Relaxed crystal structures

CuNO3 (R-3c), relaxed in r2SCAN+U+rVV10:
{"group": "R-3c", "cell": {"a": 4.743, "c": 15.464}, "sites": [["Cu", "6b", 0, 0, 0], ["N", "6a", 0, 0, 0.25], ["O", "18e", 0.2662, 0, 0.25]]}

CuNO3 (R-3c), relaxed in r2SCAN:
{"group": "R-3c", "cell": {"a": 4.684, "c": 15.654}, "sites": [["Cu", "6b", 0, 0, 0], ["N", "6a", 0, 0, 0.25], ["O", "18e", 0.2713, 0, 0.25]]}

CuNO3 (Cc), relaxed in r2SCAN+U+rVV10:
{"group": "Cc", "cell": {"a": 9.257, "b": 3.048, "c": 9.203, "beta": 116.89}, "sites": [["Cu", "4a", 0.833, 0.2589, 0.167], ["N", "4a", 0.0035, 0.9512, -0.0029], ["O", "4a", 0.8635, 0.0617, 0.9731], ["O", "4a", 0.1222, 1.0134, 0.1343], ["O", "4a", 0.0249, 0.7815, 0.8844]]}

Cu4O4N (P-1), relaxed in r2SCAN+U+rVV10:
{"group": "P-1", "cell": {"a": 2.884, "b": 6.08, "c": 12.499, "alpha": 84.1, "beta": 88.5, "gamma": 106.02}, "sites": [["Cu", "2i", 0.0488, 0.8523, 0.0953], ["Cu", "2i", 0.5496, 0.3562, 0.0967], ["Cu", "2i", 0.1579, 0.5652, 0.2882], ["Cu", "2i", 0.6383, 0.0549, 0.2815], ["O", "2i", 0.6624, 0.0575, 0.1264], ["O", "2i", 0.4394, 0.6532, 0.0596], ["O", "2i", 0.7698, 0.7701, 0.3138], ["O", "2i", 0.5409, 0.3553, 0.2558], ["N", "2i", 0.5469, 0.042, 0.4587]]}

Cu5Ga5O10N2 (P2/m), relaxed in r2SCAN+U+rVV10:
{"group": "P2/m", "cell": {"a": 15.453, "b": 2.924, "c": 5.94, "beta": 90.87}, "sites": [["Ga", "1a", 0, 0, 0], ["Ga", "2n", 0.1609, 0.5, 0.8918], ["Ga", "2m", 0.3159, 0, 0.7462], ["Cu", "1f", 0, 0.5, 0.5], ["Cu", "2m", 0.1576, 0, 0.3887], ["Cu", "2n", 0.3155, 0.5, 0.2787], ["O", "2n", 0.0354, 0.5, 0.7999], ["O", "2m", 0.125, 0, 0.0892], ["O", "2m", 0.1919, 0, 0.6877], ["O", "2n", 0.2886, 0.5, -0.0297], ["O", "2n", 0.3551, 0.5, 0.5763], ["N", "2m", 0.4671, 0, 0.9644]]}

Cu5O5N (P-1), relaxed in r2SCAN+U+rVV10:
{"group": "P-1", "cell": {"a": 2.886, "b": 6.086, "c": 14.826, "alpha": 91.16, "beta": 85.93, "gamma": 105.21}, "sites": [["Cu", "1a", 0, 0, 0], ["Cu", "1e", 0.5, 0.5, 0], ["Cu", "2i", 0.0826, 0.7548, 0.1607], ["Cu", "2i", 0.5825, 0.2585, 0.1618], ["Cu", "2i", 0.1766, 0.5145, 0.3225], ["Cu", "2i", 0.6571, 0.0025, 0.3169], ["O", "2i", 0.5996, 0.2074, 0.0311], ["O", "2i", 0.6885, 0.9661, 0.187], ["O", "2i", 0.4815, 0.5486, 0.1304], ["O", "2i", 0.7808, 0.7241, 0.3441], ["O", "2i", 0.5674, 0.2978, 0.2951], ["N", "2i", 0.5492, 0.0323, 0.4655]]}

Cu5O5N (P-1), relaxed in r2SCAN+U+rVV10:
{"group": "P-1", "cell": {"a": 2.892, "b": 6.115, "c": 27.647, "alpha": 83.75, "beta": 93.34, "gamma": 103.08}, "sites": [["Cu", "2i", 0.0779, 0.8574, 0.0433], ["Cu", "2i", 0.5779, 0.3573, 0.0433], ["Cu", "2i", 0.2336, 0.572, 0.1299], ["Cu", "2i", 0.7335, 0.072, 0.13], ["Cu", "2i", 0.3892, 0.2866, 0.2166], ["Cu", "2i", 0.8883, 0.786, 0.2165], ["Cu", "2i", 0.5434, -0.0029, 0.3029], ["Cu", "2i", 0.0444, 0.5006, 0.3034], ["Cu", "2i", 0.7112, 0.7153, 0.389], ["Cu", "2i", 0.1812, 0.2018, 0.3869], ["O", "2i", 0.6785, 0.0531, 0.0602], ["O", "2i", 0.4773, 0.6617, 0.0265], ["O", "2i", 0.8342, 0.7679, 0.1467], ["O", "2i", 0.633, 0.3763, 0.1131], ["O", "2i", -0.01, 0.4828, 0.2333], ["O", "2i", 0.7886, 0.0905, 0.1998], ["O", "2i", 0.1474, 0.1985, 0.3171], ["O", "2i", 0.9419, 0.8018, 0.2865], ["O", "2i", 0.3115, -0.0854, 0.4015], ["O", "2i", 0.1024, 0.5073, 0.3749], ["N", "2i", 0.1504, 0.2324, 0.4647], ["N", "2i", 0.1839, 0.2865, 0.5015]]}

Cu5O5N (P-1), relaxed in r2SCAN+U+rVV10:
{"group": "P-1", "cell": {"a": 2.883, "b": 11.967, "c": 14.429, "alpha": 102.14, "beta": 87.23, "gamma": 90.85}, "sites": [["Cu", "2i", 0.5947, 0.4442, 0.0828], ["Cu", "2i", 0.9216, 0.6972, 0.0847], ["Cu", "2i", 0.4234, 0.8795, 0.246], ["Cu", "2i", 0.8351, 0.3691, 0.2538], ["Cu", "2i", 0.666, 0.1326, 0.257], ["Cu", "2i", 0.1175, 0.6226, 0.2508], ["Cu", "2i", 0.6313, 0.7912, 0.4156], ["Cu", "2i", 0.1268, 0.291, 0.4176], ["Cu", "2i", 0.8925, 0.0404, 0.4173], ["Cu", "2i", 0.3648, 0.5391, 0.4165], ["O", "2i", 0.0923, 0.5557, 0.1186], ["O", "2i", 0.1027, 0.3403, 0.043], ["O", "2i", 0.9186, 0.9906, 0.2767], ["O", "2i", 0.9286, 0.768, 0.2145], ["O", "2i", 0.3361, 0.4817, 0.2804], ["O", "2i", 0.3327, 0.2596, 0.2407], ["O", "2i", 0.1285, 0.9025, 0.4451], ["O", "2i", 0.1347, 0.6805, 0.3855], ["O", "2i", 0.6216, 0.4022, 0.4481], ["O", "2i", 0.6291, 0.1782, 0.3948], ["N", "2i", 0.2649, 0.8824, -0.0311], ["N", "2i", 0.7322, 1.0995, 0.1024]]}
